Relaxed point defects in LiVO3 (R-3)

Each is one defect in a periodic cell, named by the atoms that it adds and removes. Nearby atoms may have rearranged, and its site needn't be the most stable one. Unless it was free, the lattice is the bulk crystal's, which may come from another functional.

One Li vacancy (Li37O114V38, charge -1), relaxed in r2SCAN:
189
Lattice="7.3341 9.8802 4.6662 12.2236 -1.4115 -4.6662 -4.8894 11.2917 -4.6662" pbc="T T T"
O 8.232 8.239 -8.276
O 5.463 9.922 -8.274
O 8.305 11.478 -8.274
Li 7.33 7.163 -6.73
Li 4.99 11.235 -6.733
Li 9.678 11.234 -6.733
O 8.901 4.399 -5.739
O 6.412 5.525 -5.738
O 11.298 5.512 -5.731
O 4.245 7.021 -5.721
O 9.136 7.026 -5.726
O 1.568 8.63 -5.731
O 6.448 8.614 -5.68
O 11.353 8.635 -5.721
O 3.961 9.747 -5.727
O 8.871 9.746 -5.68
O 1.803 11.263 -5.739
O 6.68 11.28 -5.68
O 11.566 11.261 -5.737
O 4.022 12.855 -5.738
O 8.904 12.867 -5.727
O 6.402 13.985 -5.722
O 11.296 13.978 -5.739
O 9.134 15.498 -5.731
V 7.329 4.246 -5.024
V 12.22 4.227 -5.015
V -0.006 8.475 -5.015
V 4.89 8.471 -4.998
V 9.775 8.469 -4.997
V 2.456 12.701 -5.024
V 7.334 12.702 -4.998
V 12.215 12.694 -5.024
V 9.786 16.939 -5.015
V 12.232 1.404 -4.316
V 9.779 5.649 -4.313
V 4.886 5.653 -4.313
V -2.454 9.876 -4.316
V 2.448 9.877 -4.313
V 7.335 9.879 -4.31
V 12.218 9.874 -4.312
V 4.897 14.113 -4.313
V 9.774 14.113 -4.313
V 12.225 18.359 -4.316
O 8.248 0.145 -3.593
O 10.66 1.24 -3.593
O 7.978 2.856 -3.595
O 12.863 2.865 -3.601
O 5.813 4.371 -3.601
O 10.704 4.369 -3.595
O 3.316 5.475 -3.592
O 8.21 5.481 -3.594
O 13.104 5.485 -3.589
O 0.642 7.08 -3.589
O 5.522 7.076 -3.568
O 10.422 7.078 -3.576
O -1.505 8.6 -3.6
O 3.363 8.607 -3.576
O 8.259 8.603 -3.572
O 13.157 8.604 -3.591
O 0.877 9.717 -3.595
O 5.766 9.717 -3.573
O 10.668 9.713 -3.568
O -1.814 11.32 -3.593
O 3.086 11.321 -3.594
O 7.977 11.318 -3.573
O 12.865 11.318 -3.602
O 0.928 12.834 -3.595
O 10.705 12.838 -3.593
O 5.812 12.851 -3.568
O -1.555 13.956 -3.592
O 3.323 13.952 -3.602
O 8.216 13.956 -3.576
O 13.095 13.951 -3.595
O 15.308 15.54 -3.592
O 5.527 15.562 -3.592
O 10.421 15.554 -3.595
O 8.254 17.075 -3.588
O 13.153 17.082 -3.593
O 10.644 18.175 -3.6
Li 4.893 2.821 -2.63
Li 9.787 2.809 -2.631
Li 14.662 2.814 -2.626
Li -2.448 7.067 -2.626
Li 2.444 7.053 -2.626
Li 7.335 7.056 -2.628
Li 12.227 7.058 -2.626
Li -0.016 11.291 -2.631
Li 4.889 11.291 -2.629
Li 9.779 11.292 -2.628
Li 14.667 11.296 -2.631
Li 2.441 15.523 -2.63
Li 7.331 15.528 -2.626
Li 12.23 15.539 -2.632
Li 9.79 19.758 -2.626
Li 4.89 0.008 -2.032
Li 2.441 4.236 -2.035
Li 7.334 4.234 -2.041
Li 12.221 4.227 -2.033
Li -0.007 8.474 -2.033
Li 4.887 8.471 -2.029
Li 9.776 8.467 -2.028
Li 14.666 8.467 -2.035
Li 2.442 12.702 -2.041
Li 7.335 12.703 -2.029
Li 12.221 12.705 -2.041
Li 17.104 12.702 -2.033
Li 0.005 16.932 -2.032
Li 4.89 16.939 -2.035
Li 9.785 16.94 -2.033
O 4.015 1.583 -1.065
O 1.519 2.686 -1.093
O 6.419 2.684 -1.079
O -0.644 4.213 -1.084
O 4.249 4.208 -1.079
O 9.137 4.208 -1.076
O 1.569 5.812 -1.069
O 6.458 5.81 -1.071
O 11.345 5.809 -1.071
O 16.23 5.805 -1.084
O 3.965 6.919 -1.067
O 8.85 6.921 -1.067
O 13.737 6.921 -1.069
O 1.802 8.441 -1.071
O 6.691 8.441 -1.066
O 11.581 8.444 -1.067
O 16.469 8.443 -1.092
O 4.012 10.046 -1.067
O 8.9 10.044 -1.066
O 13.787 10.045 -1.079
O 1.519 11.153 -1.076
O 6.407 11.156 -1.067
O 11.295 11.157 -1.071
O 16.178 11.156 -1.066
O 4.246 12.673 -1.071
O 9.137 12.673 -1.067
O 14.022 12.686 -1.078
O 1.559 14.27 -1.079
O 6.453 14.277 -1.067
O 11.342 14.278 -1.075
O 3.963 15.387 -1.079
O 8.852 15.39 -1.071
O 1.806 16.903 -1.065
O 6.693 16.906 -1.069
O 4.009 18.512 -1.093
O 6.414 19.623 -1.084
V 2.434 1.411 -0.35
V 9.779 5.643 -0.351
V 2.441 9.881 -0.351
V 17.116 9.873 -0.35
V 9.78 14.117 -0.35
V 2.447 18.358 -0.351
V 4.89 5.639 -0.35
V 7.333 9.88 -0.347
V 12.227 9.885 -0.35
V 4.881 14.117 -0.35
V 4.891 2.813 0.348
V 14.675 11.298 0.348
V 2.434 15.529 0.348
V 2.444 7.054 0.354
V 7.334 7.055 0.354
V 12.226 7.057 0.354
V 4.887 11.291 0.354
V 9.779 11.293 0.354
V 7.331 15.528 0.354
O 5.534 4.262 1.064
O 3.371 5.779 1.074
O 8.258 5.781 1.074
O 5.768 6.892 1.075
O 10.655 6.895 1.071
O 3.088 8.496 1.07
O 7.974 8.497 1.074
O 12.866 8.499 1.074
O 5.815 10.017 1.075
O 10.704 10.018 1.075
O 3.321 11.129 1.074
O 8.211 11.127 1.075
O 13.098 11.13 1.064
O 5.529 12.73 1.074
O 10.421 12.731 1.074
O 3.369 14.248 1.064
O 8.258 14.249 1.071
O 5.763 15.363 1.074
Li 4.89 8.467 2.038
Li 9.779 8.469 2.038
Li 7.332 12.703 2.038
Li 7.332 9.881 2.639
O 6.407 8.335 3.591
O 9.136 9.851 3.591
O 6.456 11.455 3.592
